Relaxed structures from a DFT study of an ordered monolayer of the thiol C6H5F9S (R-SH → RS* + ½ H2, R = 1H,1H,2H,2H-perfluorohexyl) on bare Mo(110)

They can include metastable forms, forms that only their symmetry keeps from distorting, and reference structures, such as a clean host or a free molecule. Many lattices were held, and may come from another functional. Learned potentials proposed many of the starting structures, and made any amorphous part.

A slab (6 C, 9 F, 4 H, 16 Mo and 1 S atoms), relaxed in rev-vdW-DF2 with the first 8 atoms held:
36
Lattice="5.4456 0 0 -1.8152 5.1342 0 0 0 36" pbc="T T F"
Mo 0.908 1.284 1
Mo 3.63 1.284 1
Mo 0 3.851 1
Mo 2.723 3.851 1
Mo 0 0 3.223
Mo 2.723 0 3.223
Mo -0.908 2.567 3.223
Mo 1.815 2.567 3.223
Mo 3.641 1.271 5.394
Mo -0.006 3.852 5.445
Mo 0.913 1.281 5.483
Mo 2.724 3.845 5.483
Mo 2.746 0 7.649
Mo -0.892 2.547 7.638
Mo 1.876 2.525 7.598
Mo 5.366 0.054 7.688
S -0.43 4.134 9.373
H 1.12 2.636 11.179
C -0.587 3.983 11.215
H 4.033 3.272 11.365
H -0.864 4.969 11.617
C 0.726 3.464 11.796
H 1.483 4.264 11.822
F -0.335 1.827 13.147
F 2.351 1.476 13.191
C 0.5 2.934 13.201
C 1.8 2.499 13.931
F 2.664 3.56 13.905
F -0.12 3.884 13.976
F 0.802 0.954 15.447
C 1.645 2.026 15.413
F 3.573 0.602 15.461
C 2.959 1.597 16.133
F 1.114 3.041 16.154
F 3.802 2.645 16.25
F 2.645 1.154 17.372

A slab (6 C, 9 F, 4 H, 16 Mo and 1 S atoms), relaxed in rev-vdW-DF2 with the first 8 atoms held:
36
Lattice="-5.4456 0 0 -0.9076 -5.1342 0 0 0 36" pbc="T T F"
Mo -5.446 -3.851 1
Mo -2.723 -3.851 1
Mo -3.63 -1.284 1
Mo -0.908 -1.284 1
Mo -4.538 -2.567 3.223
Mo -1.815 -2.567 3.223
Mo -2.723 0 3.223
Mo 0 0 3.223
Mo -3.611 -1.266 5.439
Mo -0.909 -1.313 5.437
Mo -2.725 -3.854 5.475
Mo -5.449 -3.843 5.454
Mo -5.432 -0.013 7.609
Mo -2.672 -0.039 7.621
Mo -4.497 -2.559 7.654
Mo -1.88 -2.528 7.667
S -5.884 -3.576 9.367
C -0.744 -3.653 11.194
H -1.699 -4.193 11.286
H -3.812 -0.127 11.293
H -0.862 -2.622 11.557
C -5.045 -4.389 11.889
H -4.181 -3.719 12.026
F -5.559 -0.749 13.066
C -5.508 -4.894 13.244
F -2.951 -1.444 13.436
F -6.103 -3.874 13.949
C -3.463 -0.362 14.118
F -3.388 -4.55 14.228
F -4.809 -1.802 15.45
C -3.862 -0.824 15.555
F -2.138 -2.473 15.853
F -5.291 -4.895 16.234
C -2.707 -1.397 16.436
F -1.763 -0.458 16.659
F -3.229 -1.777 17.625

A slab (6 C, 9 F, 4 H, 16 Mo and 1 S atoms), relaxed in rev-vdW-DF2 with the first 8 atoms held:
36
Lattice="5.4456 0 0 -1.8152 5.1342 0 0 0 36" pbc="T T F"
Mo 0.908 1.284 1
Mo 3.63 1.284 1
Mo 0 3.851 1
Mo 2.723 3.851 1
Mo 0 0 3.223
Mo 2.723 0 3.223
Mo -0.908 2.567 3.223
Mo 1.815 2.567 3.223
Mo 0.902 1.286 5.444
Mo 2.733 3.839 5.391
Mo 3.632 1.279 5.485
Mo 0.005 3.849 5.485
Mo -1.807 5.114 7.635
Mo 0.967 5.091 7.598
Mo 1.839 2.567 7.65
Mo 4.46 2.623 7.692
S 0.5 1.549 9.368
C 0.503 1.35 11.213
H 1.947 2.986 11.325
H 1.067 0.418 11.365
H 4.905 1.188 11.515
C 1.151 2.528 11.941
H 0.41 3.307 12.181
F 2.888 1.234 12.911
C 1.78 2.015 13.225
F 3.17 3.897 13.554
F 0.895 1.199 13.89
C 2.243 3.123 14.214
F 1.154 3.902 14.501
F 3.997 1.919 15.286
C 2.866 2.635 15.562
F -1.276 4.599 16.031
F 1.972 1.831 16.204
C 3.267 3.757 16.574
F 2.184 4.462 16.969
F 3.82 3.17 17.66

A slab (6 C, 9 F, 4 H, 20 Mo and 1 S atoms), relaxed in rev-vdW-DF2 with the first 10 atoms held:
40
Lattice="-6.3532 2.5671 0 -0.9076 -5.1342 0 0 0 36" pbc="T T F"
Mo -2.723 -3.851 1
Mo -6.353 -1.284 1
Mo -3.63 -1.284 1
Mo -0.908 -1.284 1
Mo -4.538 1.284 1
Mo -4.538 -2.567 3.223
Mo -1.815 -2.567 3.223
Mo -5.446 0 3.223
Mo -2.723 0 3.223
Mo 0 0 3.223
Mo -3.628 -1.311 5.435
Mo -0.889 -1.267 5.427
Mo -2.726 -3.848 5.452
Mo -6.356 -1.276 5.461
Mo -4.538 1.272 5.464
Mo -1.783 -2.558 7.631
Mo -4.597 -2.537 7.649
Mo -5.459 -0.007 7.607
Mo -2.696 -0.02 7.588
Mo -6.289 2.52 7.615
S -3.189 -3.556 9.365
C -3.643 -3.462 11.165
H -3.75 1.25 11.208
F -0.731 -3.011 11.45
H -3.689 -2.397 11.433
H -1.423 -0.032 11.525
C -2.69 -4.264 12.049
C -1.493 -3.458 12.512
F -6.488 -2.808 12.754
F -4.82 -0.667 12.998
H -2.313 0.532 12.953
F -1.91 -2.326 13.197
C -6.918 -1.709 13.459
C -5.659 -0.99 14.034
F -1.317 -4.707 14.522
F -4.471 -3.027 14.554
F -6.033 0.155 14.672
C -4.822 -1.822 15.064
F -3.696 -1.132 15.356
F -5.515 -2.02 16.203

A slab (6 C, 9 F, 4 H, 20 Mo and 1 S atoms), relaxed in rev-vdW-DF2 with the first 10 atoms held:
40
Lattice="-6.3532 2.5671 0 -0.9076 -5.1342 0 0 0 36" pbc="T T F"
Mo -2.723 -3.851 1
Mo -6.353 -1.284 1
Mo -3.63 -1.284 1
Mo -0.908 -1.284 1
Mo -4.538 1.284 1
Mo -4.538 -2.567 3.223
Mo -1.815 -2.567 3.223
Mo -5.446 0 3.223
Mo -2.723 0 3.223
Mo 0 0 3.223
Mo -6.345 -1.303 5.448
Mo -3.616 -1.269 5.428
Mo -2.726 -3.843 5.456
Mo -0.908 -1.292 5.46
Mo -4.541 1.283 5.457
Mo -4.51 -2.566 7.64
Mo -1.842 -2.575 7.6
Mo -2.665 -0.052 7.604
Mo -5.43 -0.022 7.611
Mo -0.05 0.014 7.622
S -4.985 1.631 9.415
H -1.225 -0.848 10.659
H -6.501 -1.687 10.83
C -6.441 -2.767 11.041
C -0.517 -0.77 11.505
H -5.632 -2.959 11.755
F -2.348 -3.762 11.94
H -0.397 -1.772 11.944
F -3.32 -0.683 12.189
C -1.131 0.158 12.536
C -2.427 -0.396 13.197
F -1.139 -4.708 13.549
F -4.405 -3.431 13.604
F -2.102 -1.56 13.84
F -5.372 -0.305 13.91
C -3.141 0.536 14.228
C -4.45 -0.035 14.867
F -2.285 0.824 15.247
F -4.205 -1.159 15.57
F -4.962 0.897 15.7

A slab (6 C, 9 F, 4 H, 20 Mo and 1 S atoms), relaxed in rev-vdW-DF2 with the first 10 atoms held:
40
Lattice="-6.3532 2.5671 0 -0.9076 -5.1342 0 0 0 36" pbc="T T F"
Mo -2.723 -3.851 1
Mo -6.353 -1.284 1
Mo -3.63 -1.284 1
Mo -0.908 -1.284 1
Mo -4.538 1.284 1
Mo -4.538 -2.567 3.223
Mo -1.815 -2.567 3.223
Mo -5.446 0 3.223
Mo -2.723 0 3.223
Mo 0 0 3.223
Mo -6.344 -1.302 5.448
Mo -3.616 -1.27 5.429
Mo -2.727 -3.842 5.455
Mo -0.907 -1.291 5.46
Mo -4.541 1.282 5.459
Mo -4.511 -2.565 7.643
Mo -1.842 -2.574 7.598
Mo -2.666 -0.051 7.605
Mo -5.427 -0.018 7.612
Mo -0.046 0.012 7.618
S -4.98 1.627 9.425
H -1.249 -0.994 10.606
H -6.66 -1.688 10.764
C -6.527 -2.752 11.012
C -0.567 -0.839 11.465
H -5.722 -2.861 11.748
F -2.555 -3.891 11.816
H -0.383 -1.816 11.937
F -3.418 -0.866 12.092
C -1.27 0.07 12.453
C -2.541 -0.55 13.104
F -1.323 -4.71 13.48
F -4.562 -3.614 13.541
F -2.169 -1.705 13.739
F -5.498 -0.52 13.768
C -3.29 0.345 14.145
C -4.598 -0.261 14.747
F -2.459 0.623 15.186
F -4.345 -1.399 15.424
F -5.14 0.639 15.596

A slab (6 C, 9 F, 4 H, 24 Mo and 1 S atoms), relaxed in rev-vdW-DF2 with the first 12 atoms held:
44
Lattice="0 7.7012 0 -5.4456 0 0 0 0 36" pbc="T T F"
Mo -4.538 1.284 1
Mo -1.815 1.284 1
Mo -2.723 3.851 1
Mo 0 3.851 1
Mo -3.63 6.418 1
Mo -0.908 6.418 1
Mo -2.723 0 3.223
Mo 0 0 3.223
Mo -3.63 2.567 3.223
Mo -0.908 2.567 3.223
Mo -4.538 5.134 3.223
Mo -1.815 5.134 3.223
Mo -1.788 1.295 5.43
Mo -0.016 3.83 5.428
Mo -4.519 1.281 5.473
Mo -2.738 3.858 5.477
Mo -3.633 6.419 5.459
Mo -0.906 6.416 5.484
Mo -2.674 0.003 7.646
Mo -3.622 2.571 7.596
Mo -0.905 2.566 7.605
Mo -4.554 5.106 7.64
Mo -1.759 5.092 7.627
Mo -0.056 0.044 7.673
S -4.034 6.703 9.358
H -3.315 1.117 11.033
F -0.535 1.348 10.984
C -4.071 6.779 11.215
H -3.257 6.113 11.537
H -5.03 6.332 11.509
C -3.871 0.493 11.757
F -1.173 4.005 11.772
F -4.123 3.305 11.988
C -5.178 1.176 12.099
H -3.271 0.455 12.681
C -4.986 2.573 12.761
F -0.46 0.394 12.985
C -0.826 3.429 12.962
F -1.845 2.624 13.381
F -4.972 5.25 13.856
F -1.719 5.438 13.871
F -4.422 2.376 13.998
C -0.687 4.571 14.025
F -0.727 4.078 15.276

A slab (6 C, 9 F, 4 H, 24 Mo and 1 S atoms), relaxed in rev-vdW-DF2 with the first 12 atoms held:
44
Lattice="5.4456 0 0 -2.7228 7.7012 0 0 0 36" pbc="T T F"
Mo 0.908 1.284 1
Mo 3.63 1.284 1
Mo 0 3.851 1
Mo 2.723 3.851 1
Mo -0.908 6.418 1
Mo 1.815 6.418 1
Mo 0 0 3.223
Mo 2.723 0 3.223
Mo -0.908 2.567 3.223
Mo 1.815 2.567 3.223
Mo -1.815 5.134 3.223
Mo 0.908 5.134 3.223
Mo 0.031 3.861 5.435
Mo -0.927 6.397 5.437
Mo 0.903 1.274 5.472
Mo 3.628 1.289 5.456
Mo 2.738 3.841 5.468
Mo 1.802 6.419 5.469
Mo -0.865 2.555 7.647
Mo -1.81 5.131 7.594
Mo 0.921 5.135 7.602
Mo -2.689 7.658 7.613
Mo -0.003 7.688 7.629
Mo 1.755 2.608 7.659
S 3.174 1.578 9.387
H 1.271 3.204 10.783
F 3.561 4.516 11.033
C 2.737 1.64 11.201
H 2.163 0.717 11.355
C 1.92 2.862 11.612
H 3.686 1.563 11.748
F 0.951 5.509 11.795
F 2.794 7.263 11.787
C 2.786 4.016 12.067
H 1.264 2.596 12.458
C 1.965 5.2 12.66
C 2.776 6.512 12.935
F 3.667 3.594 13.051
F -1.385 6.216 13.276
F 1.403 4.775 13.839
F 0.891 7.656 13.898
F 0.142 0.91 14.045
C 2.211 7.42 14.076
F 2.404 6.862 15.284

A slab (6 C, 9 F, 4 H, 24 Mo and 1 S atoms), relaxed in rev-vdW-DF2 with the first 12 atoms held:
44
Lattice="5.4456 0 0 -2.7228 7.7012 0 0 0 36" pbc="T T F"
Mo 0.908 1.284 1
Mo 3.63 1.284 1
Mo 0 3.851 1
Mo 2.723 3.851 1
Mo -0.908 6.418 1
Mo 1.815 6.418 1
Mo 0 0 3.223
Mo 2.723 0 3.223
Mo -0.908 2.567 3.223
Mo 1.815 2.567 3.223
Mo -1.815 5.134 3.223
Mo 0.908 5.134 3.223
Mo 0.03 3.862 5.434
Mo -0.926 6.397 5.437
Mo 0.905 1.273 5.475
Mo 3.627 1.289 5.456
Mo 2.738 3.842 5.467
Mo 1.801 6.421 5.47
Mo -0.862 2.558 7.646
Mo -1.81 5.132 7.593
Mo 0.92 5.135 7.602
Mo -2.687 7.652 7.61
Mo 0.005 7.687 7.636
Mo 1.751 2.613 7.656
S 3.171 1.598 9.383
H 1.278 3.263 10.738
F 3.559 4.582 10.974
C 2.733 1.699 11.195
H 2.158 0.781 11.37
C 1.921 2.932 11.576
H 3.683 1.634 11.743
F 0.954 5.577 11.723
F 2.788 7.339 11.711
C 2.788 4.091 12.015
H 1.259 2.687 12.424
C 1.965 5.278 12.594
C 2.775 6.592 12.861
F 3.672 3.682 13.003
F -1.383 6.3 13.198
F 3.613 0.022 13.839
F 1.401 4.863 13.776
F 0.134 0.994 13.961
C 2.214 7.498 14.004
F 2.423 6.946 15.213
